Relaxed structures from a DFT study of interstitial Cr in B4C (Cm)

They can include metastable forms and reference structures, such as a clean host or a free molecule. Learned potentials proposed many of the starting structures, and made any amorphous part.

A periodic cell (B96C24Cr, charge +1, net moment 1 μB), relaxed in r2SCAN with forces of up to 0.16 eV/Å left:
121
Lattice="-4.8622 0 8.8409 -8.7521 -5.594 -0.0004 8.7521 -5.594 0.0004" pbc="T T T"
B 0.869 -9.742 0.497
B 0.874 -7.04 0.496
B 5.246 -6.957 0.516
B -3.447 -6.946 0.495
B -3.503 -4.231 0.515
B 0.783 -4.183 0.477
B 5.305 -4.243 0.496
B 0.786 -1.407 0.478
B -1.967 -9.284 1.336
B -1.966 -7.5 1.333
B 2.38 -6.522 1.339
B -6.374 -6.395 1.295
B 2.377 -4.791 1.294
B -6.375 -4.666 1.337
B -2.005 -3.701 1.339
Cr 2.117 -2.796 1.343
B -2.005 -1.896 1.337
B -0.567 -10.254 1.423
B -4.82 -7.469 1.417
B 3.81 -7.487 1.422
B -0.565 -6.526 1.423
B -0.61 -4.717 1.428
B -4.943 -3.699 1.424
B 3.932 -3.715 1.419
B -0.61 -0.875 1.43
B 0.94 -9.747 2.268
B -3.386 -6.952 2.271
B 0.943 -7.034 2.267
B 5.318 -6.969 2.267
B -3.433 -4.218 2.267
B 0.876 -4.213 2.309
B 5.365 -4.235 2.271
B 0.877 -1.38 2.311
B -2.518 -8.391 2.789
B -6.939 -5.555 2.792
B 1.814 -5.63 2.792
B -2.558 -2.796 2.785
B -4.29 -8.391 2.923
B -8.746 -5.565 2.903
B 0.004 -5.623 2.901
B -4.351 -2.797 2.9
C 1.086 -8.39 3.097
C -3.288 -5.59 3.094
C 5.462 -5.599 3.096
C 1.067 -2.796 3.13
B -0.253 -8.391 3.582
B -4.63 -5.576 3.579
B 4.121 -5.614 3.583
B -0.281 -2.799 3.589
C -1.592 -8.391 4.08
C -5.977 -5.587 4.066
C 2.773 -5.597 4.067
C -1.618 -2.796 4.08
B -6.791 -8.391 4.435
C -5.054 -8.389 4.385
B -11.173 -5.597 4.415
C -9.447 -5.583 4.389
B -2.421 -5.593 4.416
C -0.696 -5.603 4.388
B -6.795 -2.797 4.413
C -5.068 -2.796 4.388
B -1.552 -9.75 4.938
B -1.547 -7.032 4.937
B 2.825 -6.957 4.94
B -5.924 -6.948 4.931
B -5.923 -4.229 4.938
B -1.552 -4.159 4.941
B 2.831 -4.238 4.931
B -1.55 -1.435 4.941
B -4.411 -9.294 5.747
B -4.41 -7.49 5.746
B -2.992 -10.279 5.837
B -7.369 -7.479 5.846
B 1.381 -7.485 5.844
B -8.795 -6.489 5.754
B -2.991 -6.503 5.838
B -0.041 -6.499 5.757
B -8.794 -4.69 5.755
B -2.992 -4.684 5.845
B -0.041 -4.702 5.753
B -7.37 -3.702 5.844
B -4.411 -3.699 5.756
B 1.384 -3.707 5.848
B -4.412 -1.896 5.753
B -2.993 -0.908 5.847
B -1.48 -9.764 6.683
B -5.848 -6.969 6.675
B -1.478 -7.018 6.682
B 2.899 -6.966 6.684
B -5.853 -4.22 6.683
B -1.473 -4.166 6.683
B 2.905 -4.219 6.674
B -1.472 -1.429 6.682
B -4.968 -8.391 7.188
B -9.362 -5.592 7.199
B -0.609 -5.595 7.2
B -4.972 -2.796 7.192
B -6.75 -8.392 7.308
B -11.162 -5.589 7.303
B -2.408 -5.599 7.303
B -6.775 -2.797 7.317
C -1.346 -8.391 7.506
C -5.734 -5.6 7.498
C 3.018 -5.587 7.498
C -1.307 -2.797 7.476
B -2.692 -8.392 7.962
B -7.081 -5.576 7.959
B 1.672 -5.611 7.959
B -2.585 -2.794 8.164
C -4.027 -8.391 8.482
C -8.408 -5.584 8.488
C 0.345 -5.603 8.489
C -4.036 -2.795 8.491
B -9.158 -8.392 8.775
C -7.442 -8.39 8.802
B -0.485 -8.392 8.828
B -4.901 -5.622 8.831
C -3.154 -5.638 8.78
B 3.847 -5.565 8.834
C -11.907 -5.55 8.781
C -7.504 -2.796 8.808

A periodic cell (B252C63Cr, charge +3, net moment 3 μB), relaxed in r2SCAN with forces of up to 0.17 eV/Å left:
316
Lattice="1.4589 0 13.2618 -10.6971 -8.391 -4.4211 10.6971 -8.391 4.4211" pbc="T T T"
B -8.317 -9.161 -3.108
B -8.324 -7.434 -3.07
B -5.324 -9.748 -2.134
B -5.375 -7.012 -2.149
B -4.45 -11.188 -1.623
B -8.891 -8.345 -1.616
B -4.504 -5.592 -1.633
B -6.23 -11.188 -1.48
B -6.298 -5.589 -1.517
C -5.241 -8.385 -1.316
B -2.238 -5.603 -0.868
B -2.188 -11.188 -0.834
B -6.577 -8.355 -0.819
C -3.53 -11.188 -0.332
C -7.931 -8.386 -0.35
C -3.562 -5.596 -0.338
B -0.051 -16.732 -0.015
C -2.642 -13.982 -0.025
B -4.368 -8.392 0.005
C -2.642 -8.395 -0.025
B -0.05 -5.644 -0.016
C -2.651 -2.797 -0.033
B 0.862 -15.311 0.51
B 0.872 -12.616 0.523
B -3.5 -12.548 0.527
B -3.499 -9.829 0.527
B 0.872 -9.76 0.523
B -7.874 -9.742 0.521
B 0.862 -7.065 0.51
B -7.88 -7.021 0.524
B -3.506 -6.955 0.526
B -3.515 -4.235 0.519
B 0.783 -4.215 0.46
B 0.784 -1.378 0.461
B -2.006 -14.869 1.344
B -1.995 -13.078 1.347
B 2.382 -12.087 1.344
B -6.367 -10.284 1.343
B 2.382 -10.289 1.345
B -1.995 -9.298 1.347
B -2.006 -7.506 1.344
B -6.37 -6.496 1.341
B 2.381 -4.824 1.313
B -2.014 -3.698 1.335
Cr 2.09 -2.797 1.312
B -2.014 -1.896 1.335
B -0.589 -15.84 1.429
B -0.573 -12.095 1.43
B -0.573 -10.281 1.431
B -4.944 -9.302 1.432
B -4.949 -7.485 1.432
B 2.373 -6.55 1.352
B -0.588 -6.536 1.429
B -0.623 -4.721 1.425
B -0.622 -0.874 1.426
B 0.93 -15.324 2.279
B -3.433 -12.559 2.276
B 0.943 -12.604 2.271
B 5.321 -12.559 2.271
B -7.807 -9.763 2.269
B -3.433 -9.817 2.276
B 0.942 -9.772 2.272
B 5.322 -9.817 2.271
B 0.93 -7.051 2.278
B -7.808 -7.016 2.271
B -3.434 -6.971 2.274
B 5.322 -6.973 2.272
B -3.437 -4.221 2.272
B 0.86 -4.237 2.3
B 5.373 -4.237 2.287
B 0.861 -1.356 2.3
B -2.56 -13.98 2.793
B 1.82 -11.188 2.791
B -2.561 -8.396 2.793
B 6.193 -8.393 2.788
B 1.806 -5.639 2.805
B -2.559 -2.797 2.784
B 0.021 -11.188 2.901
B -4.355 -8.395 2.903
B 4.399 -8.397 2.904
B -0.013 -5.641 2.913
C 1.065 -13.972 3.104
C -3.303 -11.188 3.102
C 5.447 -11.188 3.097
C -7.679 -8.393 3.094
C 1.065 -8.404 3.104
C -3.304 -5.595 3.094
C 5.456 -5.6 3.105
C 1.11 -2.796 3.087
B -0.269 -2.798 3.54
B -0.276 -13.951 3.594
B -4.645 -11.188 3.576
B 4.104 -11.188 3.574
B -9.023 -8.377 3.568
B -0.276 -8.425 3.594
B 8.459 -8.382 3.553
B -4.648 -5.593 3.572
B 4.12 -5.629 3.602
C -1.616 -13.982 4.083
C -5.988 -11.188 4.079
C 2.767 -11.188 4.081
C -1.617 -8.395 4.083
C 7.135 -8.39 4.083
C -5.985 -5.597 4.08
C 2.765 -5.599 4.071
C -1.59 -2.798 4.07
B 1.944 -13.979 4.42
C 3.677 -13.981 4.393
B -2.433 -11.188 4.421
C -0.7 -11.188 4.392
B 6.313 -11.188 4.417
B -6.809 -8.393 4.414
C -5.078 -8.395 4.394
B 1.944 -8.397 4.42
C 3.676 -8.395 4.393
B -2.442 -5.598 4.418
C -0.71 -5.606 4.399
B 6.328 -5.594 4.426
B 1.965 -2.797 4.439
C 3.698 -2.797 4.4
B -1.56 -12.621 4.945
B 2.817 -12.546 4.944
B -5.935 -9.828 4.938
B -1.56 -9.755 4.945
B 2.817 -9.831 4.944
B 7.182 -9.75 4.941
B -5.938 -6.955 4.94
B -1.565 -7.038 4.945
B 2.816 -6.965 4.945
B 7.191 -7.03 4.947
B -1.558 -4.164 4.939
B 2.823 -4.243 4.942
B -0.05 -15.875 5.763
B 4.326 -13.085 5.763
B -0.045 -12.088 5.758
B -0.045 -10.288 5.758
B -7.383 -9.304 5.85
B -4.422 -9.292 5.761
B 4.326 -9.291 5.762
B -7.382 -7.481 5.848
B -4.428 -7.492 5.762
B 4.327 -7.489 5.762
B -0.05 -6.501 5.763
B -3.005 -4.684 5.849
B -0.05 -4.699 5.759
B 1.371 -3.71 5.845
B 4.331 -3.7 5.764
B 1.371 -1.885 5.846
B -0.049 -0.895 5.759
B 1.373 -14.892 5.851
B 1.375 -13.075 5.852
B -2.999 -12.096 5.856
B 5.744 -12.097 5.852
B -3 -10.281 5.856
B 5.744 -10.28 5.852
B 1.375 -9.302 5.852
B 1.372 -7.486 5.851
B -3.006 -6.505 5.852
B 5.748 -6.5 5.854
B 5.752 -4.684 5.853
B -1.477 -12.611 6.689
B 2.892 -12.562 6.693
B -5.866 -9.806 6.691
B -1.478 -9.765 6.69
B 2.892 -9.814 6.692
B 7.259 -9.764 6.693
B -5.861 -6.962 6.688
B -1.486 -7.017 6.691
B 2.889 -6.969 6.692
B 7.263 -7.014 6.695
B -1.484 -4.172 6.687
B 2.891 -4.222 6.69
B 3.766 -13.986 7.21
B -0.598 -11.188 7.205
B -4.99 -8.387 7.213
B 3.766 -8.39 7.209
B -0.611 -5.596 7.206
B 3.764 -2.797 7.209
B 1.97 -13.985 7.322
B -2.384 -11.189 7.315
B 6.34 -11.189 7.324
B -6.788 -8.375 7.313
B 1.97 -8.392 7.322
B 10.684 -8.345 7.334
B -2.408 -5.593 7.321
B 6.342 -5.591 7.324
B 1.967 -2.797 7.316
C -1.345 -13.984 7.514
C -5.679 -11.188 7.523
C 3.024 -11.188 7.515
C -1.345 -8.393 7.514
C 7.393 -8.39 7.515
C -5.728 -5.594 7.514
C 3.018 -5.591 7.515
C -1.356 -2.797 7.508
B 1.683 -11.188 7.992
B -2.689 -8.371 7.973
B 6.049 -8.392 7.993
B 1.674 -5.608 7.989
C 0.344 -11.188 8.498
C -4.028 -8.383 8.493
C 4.712 -8.389 8.501
C 0.336 -5.597 8.496
B -0.481 -13.983 8.836
C 1.25 -13.984 8.813
B -4.787 -11.188 8.813
C -3.08 -11.188 8.811
B 3.891 -11.188 8.837
C 5.623 -11.188 8.815
B -0.481 -8.393 8.836
C 1.25 -8.391 8.812
B 8.255 -8.388 8.839
C 9.987 -8.379 8.82
C -7.529 -8.344 8.794
B -4.861 -5.589 8.835
C -3.129 -5.592 8.813
B 3.888 -5.593 8.835
C 5.619 -5.591 8.815
B -0.491 -2.797 8.829
C 1.242 -2.797 8.804
B -3.93 -12.642 9.349
B -3.93 -9.735 9.349
B 0.386 -15.419 9.359
B 4.763 -12.624 9.362
B 0.395 -12.547 9.36
B 0.395 -9.829 9.36
B 4.763 -9.752 9.362
B 9.14 -9.822 9.36
B -3.985 -7.024 9.362
B 0.386 -6.958 9.359
B 4.76 -7.031 9.361
B 9.132 -6.947 9.366
B -3.989 -4.154 9.361
B 0.379 -4.238 9.35
B 4.762 -4.157 9.359
B 0.379 -1.357 9.35
B 1.896 -14.885 10.18
B 1.901 -13.085 10.18
B -2.444 -12.088 10.18
B 6.273 -12.087 10.182
B -2.444 -10.289 10.18
B 6.272 -10.289 10.182
B 1.901 -9.291 10.18
B 1.895 -7.491 10.18
B -2.478 -6.494 10.183
B 6.27 -6.492 10.184
B -2.483 -4.694 10.182
B 6.274 -4.692 10.182
B 1.887 -3.7 10.166
B 1.886 -1.894 10.166
B -1.057 -14.89 10.27
B -1.039 -13.078 10.272
B 3.321 -12.097 10.27
B -5.3 -10.262 10.281
B 3.32 -10.28 10.27
B -1.039 -9.298 10.271
B 7.693 -9.302 10.269
B -1.057 -7.486 10.27
B 7.691 -7.481 10.273
B -5.423 -6.488 10.271
B 3.315 -6.505 10.269
B 3.313 -4.681 10.271
B -1.063 -3.707 10.263
B -1.064 -1.888 10.264
B 0.457 -15.399 11.105
B 0.468 -12.56 11.11
B 4.837 -12.608 11.11
B 0.468 -9.816 11.11
B 4.837 -9.768 11.11
B 9.213 -9.813 11.108
B 0.457 -6.977 11.105
B 4.836 -7.023 11.109
B 9.211 -6.968 11.112
B 0.449 -4.226 11.099
B 4.831 -4.179 11.112
B 0.449 -1.367 11.099
B 1.336 -13.981 11.625
B 5.711 -11.188 11.629
B 1.336 -8.395 11.625
B 10.086 -8.389 11.627
B 5.707 -5.598 11.634
B 1.309 -2.797 11.592
B -0.459 -13.981 11.744
B 3.914 -11.188 11.743
B -0.459 -8.396 11.744
B 8.289 -8.393 11.741
B 3.908 -5.611 11.734
B -0.479 -2.797 11.736
C 0.602 -11.188 11.932
C 4.969 -8.391 11.935
C 0.57 -5.598 11.925
B 3.62 -2.797 12.191
B 3.623 -13.952 12.395
B 7.995 -11.188 12.404
B 3.623 -8.424 12.395
B 8.008 -5.614 12.394
C 2.286 -13.97 12.915
C 6.66 -11.188 12.919
C 2.286 -8.405 12.915
C 11.033 -8.388 12.917
C 6.669 -5.602 12.915
C 2.303 -2.797 12.875
C 3.194 -11.188 13.238
C 7.569 -8.393 13.234
C 3.168 -5.64 13.215
B 1.46 -11.188 13.258
B 5.836 -8.396 13.256
B 6.708 -9.831 13.782
B 6.712 -6.961 13.783
B 8.214 -9.291 14.603
B 8.219 -7.491 14.604
B 5.263 -13.071 14.691
B 5.264 -9.305 14.691
B 5.274 -7.497 14.692
B 5.396 -3.724 14.701
C 11.267 -8.387 16.346

A periodic cell (B96C24Cr, charge +3, net moment 3 μB), relaxed in HSE06:
121
Lattice="-4.8622 0 8.8409 -8.7521 -5.594 -0.0004 8.7521 -5.594 0.0004" pbc="T T T"
B -0.05 -11.136 0.005
B 4.372 -8.385 0.013
B -0.046 -5.636 0.001
B 0.864 -9.725 0.53
B 0.861 -7.048 0.527
B 5.243 -6.952 0.542
B -3.451 -6.935 0.526
B -3.512 -4.226 0.54
B 0.782 -4.21 0.476
B 5.297 -4.245 0.526
B 0.782 -1.373 0.48
B -6.381 -6.364 1.334
B 2.376 -4.823 1.329
Cr 2.086 -2.791 1.34
B -1.983 -9.281 1.36
B -1.978 -7.502 1.357
B -0.578 -6.519 1.449
B 2.366 -6.545 1.372
B -0.621 -4.711 1.441
B -6.382 -4.64 1.367
B -2.017 -3.694 1.357
B -2.013 -1.896 1.356
B -0.623 -0.866 1.447
B -0.574 -10.247 1.45
B -4.816 -7.456 1.456
B 3.814 -7.482 1.453
B -4.943 -3.687 1.454
B 3.931 -3.715 1.458
B -3.392 -9.825 2.305
B 0.933 -9.735 2.296
B 0.927 -7.034 2.294
B 5.32 -6.964 2.295
B -7.897 -6.944 2.322
B -3.386 -6.946 2.307
B -3.437 -4.212 2.293
B 0.855 -4.228 2.318
B -2.522 -8.387 2.821
B 1.805 -5.628 2.823
B -6.945 -5.548 2.824
B -2.557 -2.792 2.807
B -0.012 -5.627 2.933
B -8.762 -5.544 2.936
B -4.353 -2.79 2.93
B -4.296 -8.384 2.961
C 1.066 -8.383 3.122
C -3.295 -5.582 3.121
C 5.456 -5.594 3.123
C 1.106 -2.789 3.102
B -0.275 -2.796 3.548
B -0.265 -8.385 3.636
B -4.636 -5.563 3.615
B 4.114 -5.614 3.616
C -1.609 -8.386 4.119
C -5.99 -5.585 4.09
C 2.759 -5.592 4.09
C -1.594 -2.791 4.094
C -5.066 -8.387 4.417
B -11.186 -5.596 4.444
C -9.467 -5.585 4.422
B -2.432 -5.586 4.443
C -0.714 -5.594 4.421
B -6.81 -2.793 4.439
C -5.086 -2.791 4.411
B -6.794 -8.386 4.452
B -1.569 -9.75 4.97
B -1.568 -7.024 4.971
B 2.807 -6.951 4.96
B -5.934 -6.943 4.954
B -5.944 -4.226 4.959
B -1.556 -4.154 4.958
B 2.817 -4.235 4.954
B -1.556 -1.432 4.96
B -4.429 -9.291 5.776
B -4.427 -7.486 5.772
B -8.805 -6.488 5.779
B -0.059 -6.491 5.786
B -8.81 -4.692 5.782
B -0.052 -4.694 5.776
B -4.439 -3.694 5.769
B -4.439 -1.893 5.767
B -3.008 -10.276 5.872
B -7.382 -7.474 5.862
B 1.366 -7.476 5.872
B -3.008 -6.493 5.873
B -3.008 -4.671 5.869
B -7.386 -3.699 5.873
B 1.368 -3.699 5.865
B -3.009 -0.91 5.874
B -1.489 -9.756 6.711
B -5.864 -6.965 6.696
B -1.49 -7.014 6.711
B 2.882 -6.958 6.705
B -5.87 -4.219 6.702
B -1.488 -4.171 6.707
B 2.886 -4.212 6.696
B -1.489 -1.411 6.709
B -4.988 -8.386 7.214
B -9.37 -5.585 7.232
B -0.619 -5.59 7.232
B -5.009 -2.792 7.2
B -6.772 -8.384 7.33
B -11.165 -5.577 7.338
B -2.413 -5.598 7.336
B -6.795 -2.792 7.345
C -1.352 -8.385 7.534
C -5.74 -5.595 7.517
C 3.012 -5.582 7.519
C -1.309 -2.791 7.536
B -2.708 -2.79 7.779
B -2.703 -8.388 7.978
B -7.092 -5.57 7.974
B 1.66 -5.607 7.974
C -4.042 -8.388 8.505
C -8.418 -5.581 8.517
C 0.334 -5.596 8.516
C -4.015 -2.79 8.481
B -9.173 -8.387 8.829
C -7.473 -8.388 8.828
C -3.158 -5.633 8.814
C -11.909 -5.549 8.817
C -7.517 -2.792 8.835

A periodic cell (B96C24Cr, charge +2, net moment 4 μB), relaxed in HSE06:
121
Lattice="-4.8622 0 8.8409 -8.7521 -5.594 -0.0004 8.7521 -5.594 0.0004" pbc="T T T"
B -4.374 -2.796 0.003
B 0.864 -9.725 0.517
B 0.862 -7.056 0.517
B 5.248 -6.954 0.53
B -3.452 -6.946 0.506
B -3.506 -4.231 0.528
B 0.806 -4.229 0.477
B 5.298 -4.243 0.509
B 0.807 -1.365 0.476
B -1.98 -9.282 1.345
B -1.977 -7.506 1.341
B -6.333 -6.346 1.333
B 2.419 -4.846 1.327
B -2.007 -3.7 1.346
Cr 2.102 -2.795 1.337
B -2.004 -1.899 1.344
B -0.574 -10.249 1.432
B 3.817 -7.491 1.442
B -4.84 -7.38 1.429
B 2.366 -6.561 1.362
B -0.577 -6.527 1.435
B -0.605 -4.718 1.43
B -6.384 -4.632 1.358
B 3.909 -3.801 1.432
B -4.938 -3.689 1.443
B -0.606 -0.87 1.431
B 0.928 -9.733 2.28
B -3.388 -6.955 2.282
B 0.925 -7.045 2.28
B 5.324 -6.967 2.282
B -7.882 -6.937 2.311
B -3.431 -4.219 2.279
B 0.871 -4.246 2.311
B 5.36 -4.23 2.283
B -2.532 -8.389 2.797
B 1.8 -5.64 2.813
B -6.952 -5.544 2.814
B -2.553 -2.797 2.795
B -4.32 -8.387 2.916
B -0.002 -5.636 2.922
B -8.755 -5.546 2.921
B -4.347 -2.796 2.916
C 1.067 -8.389 3.118
C -3.29 -5.591 3.107
C 5.461 -5.594 3.108
C 1.089 -2.794 3.096
B -0.281 -2.797 3.54
B -0.271 -8.391 3.613
B -4.638 -5.578 3.583
B 4.113 -5.609 3.584
C -1.614 -8.391 4.098
C -5.987 -5.585 4.077
C 2.764 -5.601 4.077
C -1.6 -2.796 4.087
B -6.802 -8.391 4.437
C -5.072 -8.393 4.391
B -11.183 -5.595 4.43
C -9.464 -5.582 4.407
B -2.432 -5.594 4.43
C -0.714 -5.606 4.407
B -6.804 -2.796 4.429
C -5.079 -2.796 4.4
B 2.818 -6.956 4.95
B -5.935 -6.95 4.936
B -5.936 -4.23 4.947
B -1.555 -4.162 4.947
B 2.815 -4.239 4.938
B -1.555 -1.432 4.947
B -1.566 -9.75 4.955
B -1.568 -7.032 4.955
B -4.432 -9.295 5.756
B -7.381 -7.478 5.847
B -4.429 -7.494 5.751
B -8.805 -6.488 5.764
B -0.057 -6.502 5.771
B -8.806 -4.692 5.768
B -0.05 -4.705 5.761
B -4.431 -3.7 5.759
B -4.429 -1.9 5.758
B -3.005 -10.275 5.857
B 1.376 -7.48 5.861
B -3.008 -6.5 5.86
B -3.002 -4.681 5.858
B -7.379 -3.702 5.861
B 1.368 -3.704 5.851
B -3.004 -0.906 5.86
B -1.486 -9.759 6.698
B -5.864 -6.97 6.678
B -1.489 -7.021 6.697
B 2.893 -6.964 6.695
B -5.863 -4.223 6.692
B -1.481 -4.178 6.694
B 2.886 -4.215 6.681
B -1.484 -1.413 6.694
B -4.989 -8.39 7.196
B -9.367 -5.587 7.217
B -0.614 -5.599 7.216
B -4.996 -2.798 7.195
B -6.775 -8.387 7.315
B -11.163 -5.577 7.325
B -2.411 -5.606 7.326
B -6.784 -2.796 7.334
C -1.35 -8.389 7.525
C -5.732 -5.603 7.504
C 3.019 -5.583 7.505
C -1.314 -2.795 7.511
B -2.705 -2.797 7.81
B -2.702 -8.391 7.972
B -7.082 -5.578 7.964
B 1.669 -5.607 7.964
C -4.044 -8.391 8.486
C -8.41 -5.583 8.499
C 0.342 -5.602 8.499
C -4.014 -2.795 8.48
B -4.894 -11.139 8.831
B -9.2 -8.392 8.831
C -7.48 -8.393 8.813
B -4.894 -5.643 8.83
C -3.159 -5.639 8.803
C -11.907 -5.55 8.805
C -7.51 -2.796 8.823

A periodic cell (B96C24Cr, charge +1, net moment 1 μB), relaxed in HSE06:
121
Lattice="-4.8622 0 8.8409 -8.7521 -5.594 -0.0004 8.7521 -5.594 0.0004" pbc="T T T"
B -4.369 -8.38 0.009
B 0.007 -5.599 0.009
B 0.872 -9.75 0.516
B 0.878 -7.031 0.526
B -3.505 -6.943 0.535
B 5.276 -6.938 0.466
B -3.514 -4.227 0.482
B 0.877 -4.155 0.533
B 5.258 -4.219 0.526
B 0.882 -1.423 0.531
B -1.997 -9.278 1.346
B 3.809 -7.431 1.322
B 2.377 -6.476 1.333
B -6.38 -4.695 1.33
B -1.998 -3.69 1.313
B -1.989 -1.876 1.299
B -0.575 -10.273 1.415
B -4.945 -7.47 1.442
B -1.997 -7.48 1.353
B -6.372 -6.489 1.354
B -0.565 -6.498 1.438
B -0.569 -4.684 1.43
B 2.381 -4.682 1.351
B -4.959 -3.691 1.36
B 3.81 -3.692 1.435
B -0.567 -0.896 1.415
B 5.333 -6.92 2.199
B -3.44 -4.213 2.206
B 0.937 -9.765 2.261
B 0.953 -7.015 2.271
B -3.431 -6.946 2.289
B 0.939 -4.165 2.279
B 5.319 -4.201 2.274
B 0.933 -1.417 2.273
B -2.552 -2.755 2.714
B -4.476 -2.657 2.741
B -2.56 -8.377 2.795
B -6.948 -5.592 2.791
B 1.824 -5.585 2.791
B -4.356 -8.372 2.909
B -8.738 -5.593 2.887
B 0.032 -5.598 2.904
C 1.051 -8.389 3.083
C -3.32 -5.558 3.12
C 5.444 -5.59 3.079
C 1.044 -2.789 3.114
B -0.29 -8.413 3.548
B 4.1 -5.563 3.569
B -0.312 -2.841 3.562
B -4.664 -5.406 3.699
C -1.614 -8.41 4.085
C -6.039 -5.612 4.085
C 2.761 -5.561 4.085
C -1.66 -2.816 4.087
C -5.193 -2.611 4.165
B -6.813 -8.386 4.426
C -5.08 -8.379 4.396
B 1.925 -8.382 4.397
C -9.453 -5.607 4.382
B -2.387 -5.645 4.44
C -0.682 -5.609 4.404
Cr -3.639 -3.701 4.401
B -2.437 -0.014 4.405
B -1.558 -9.774 4.933
B -5.941 -6.953 4.944
B 2.793 -6.93 4.916
B -5.861 -4.25 4.935
B 2.824 -4.213 4.943
B -1.547 -1.43 4.939
B -1.527 -7.071 4.953
B -1.497 -4.204 4.991
B -8.791 -4.716 5.743
B -4.395 -1.976 5.72
B -3.002 -10.291 5.841
B -4.421 -9.289 5.76
B -4.425 -7.496 5.76
B 1.396 -7.489 5.841
B -8.797 -6.51 5.762
B -0.025 -6.513 5.769
B -0.003 -4.713 5.779
B -7.349 -3.719 5.83
B -3.003 -0.921 5.846
B -7.373 -7.492 5.862
B -2.961 -6.559 5.869
B 1.396 -3.705 5.863
B -2.902 -4.798 5.997
B -4.397 -3.862 6.089
B -1.479 -9.785 6.673
B -5.86 -6.978 6.696
B -1.451 -7.046 6.696
B -1.414 -4.195 6.735
B 2.908 -4.221 6.689
B -5.809 -1.389 6.66
B -1.486 -1.436 6.686
B -5.906 -4.237 6.762
B -4.977 -8.391 7.211
B -9.365 -5.607 7.198
B -0.558 -5.613 7.22
B -6.774 -8.397 7.335
B -11.161 -5.603 7.317
B -6.784 -2.796 7.319
B -5.018 -2.81 7.279
B -2.354 -5.635 7.382
C -1.344 -8.416 7.488
C -5.742 -5.627 7.55
C 3.062 -5.614 7.485
C -1.35 -2.807 7.524
B -2.688 -8.409 7.98
B -7.087 -5.629 8.006
B 1.722 -5.573 7.967
B -2.69 -2.781 8.027
C -4.025 -8.385 8.498
C -8.431 -5.594 8.493
C 0.388 -5.57 8.489
C -4.035 -2.785 8.527
C -7.505 -8.381 8.826
B -0.474 -8.385 8.788
B -13.604 -5.593 8.826
C -11.881 -5.593 8.815
C -3.124 -5.593 8.834
C -7.507 -2.784 8.788

A periodic cell (B96C24Cr), relaxed in HSE06:
121
Lattice="-4.8622 0 8.8409 -8.7521 -5.594 -0.0004 8.7521 -5.594 0.0004" pbc="T T T"
B -4.372 -8.38 0.009
B 0.006 -5.598 0.009
B 0.874 -9.75 0.516
B 0.878 -7.03 0.526
B -3.506 -6.944 0.537
B 5.282 -6.94 0.465
B -3.509 -4.225 0.488
B 0.876 -4.154 0.531
B 5.26 -4.22 0.524
B 0.882 -1.422 0.532
B -1.998 -9.278 1.345
B 3.811 -7.437 1.324
B 2.378 -6.478 1.334
B -6.375 -4.692 1.328
B 2.38 -4.683 1.349
B -2.001 -3.686 1.315
B -1.988 -1.882 1.304
B -0.574 -10.273 1.416
B -4.945 -7.47 1.442
B -2.001 -7.478 1.353
B -6.37 -6.487 1.354
B -0.565 -6.497 1.439
B -0.571 -4.681 1.429
B -4.957 -3.687 1.356
B 3.811 -3.693 1.434
B -0.567 -0.896 1.417
B 5.33 -6.922 2.193
B -3.443 -4.221 2.215
B 0.94 -9.764 2.262
B 0.951 -7.014 2.272
B -3.437 -6.941 2.293
B 0.938 -4.164 2.278
B 5.319 -4.201 2.273
B 0.936 -1.414 2.273
B -2.569 -2.754 2.727
B -4.475 -2.659 2.74
B -2.561 -8.376 2.792
B -6.936 -5.59 2.796
B 1.823 -5.584 2.791
B -4.356 -8.371 2.908
B -8.733 -5.592 2.887
B 0.028 -5.595 2.906
C 1.051 -8.389 3.084
C -3.322 -5.567 3.114
C 5.442 -5.589 3.077
C 1.043 -2.787 3.114
B -0.287 -8.409 3.558
B 4.097 -5.579 3.566
B -0.313 -2.837 3.57
B -4.643 -5.33 3.762
C -1.615 -8.409 4.084
C -6.036 -5.613 4.089
C 2.76 -5.559 4.083
C -1.657 -2.813 4.088
C -5.177 -2.607 4.164
B -6.813 -8.384 4.427
C -5.08 -8.379 4.397
B 1.933 -8.386 4.399
C -9.453 -5.606 4.381
B -2.406 -5.644 4.435
C -0.689 -5.605 4.406
Cr -3.646 -3.73 4.38
B -2.438 -0.015 4.404
B -1.559 -9.774 4.932
B -5.94 -6.947 4.942
B 2.8 -6.933 4.915
B -5.862 -4.252 4.941
B 2.822 -4.213 4.942
B -1.549 -1.431 4.938
B -1.526 -7.065 4.952
B -1.526 -4.194 4.995
B -8.789 -4.713 5.742
B -4.401 -1.982 5.72
B -3.003 -10.294 5.841
B -4.424 -9.291 5.759
B -4.423 -7.499 5.761
B 1.399 -7.486 5.837
B -8.798 -6.509 5.761
B -0.023 -6.515 5.771
B -0.012 -4.716 5.776
B -7.344 -3.716 5.829
B -3.005 -0.926 5.844
B -7.371 -7.492 5.863
B -2.955 -6.568 5.874
B 1.391 -3.706 5.862
B -2.922 -4.803 6.006
B -4.382 -3.861 6.085
B -1.479 -9.787 6.671
B -1.448 -7.051 6.691
B -5.859 -6.979 6.696
B -1.416 -4.204 6.734
B 2.906 -4.223 6.688
B -5.809 -1.389 6.656
B -1.486 -1.438 6.685
B -5.9 -4.239 6.757
B -4.978 -8.394 7.21
B -9.366 -5.607 7.197
B -0.556 -5.614 7.215
B -6.775 -8.398 7.334
B -11.161 -5.605 7.315
B -6.779 -2.797 7.319
B -5.013 -2.808 7.27
B -2.356 -5.638 7.374
C -1.337 -8.42 7.486
C 3.062 -5.612 7.486
C -1.351 -2.81 7.524
C -5.746 -5.63 7.554
B -2.681 -8.403 7.976
B -7.089 -5.617 8.011
B 1.718 -5.59 7.957
B -2.695 -2.792 8.014
C -4.02 -8.386 8.496
C -8.434 -5.594 8.494
C 0.389 -5.571 8.487
C -4.035 -2.783 8.528
C -7.506 -8.382 8.825
B -0.468 -8.39 8.786
B -13.606 -5.593 8.827
C -11.882 -5.593 8.814
C -3.124 -5.594 8.832
C -7.505 -2.781 8.785
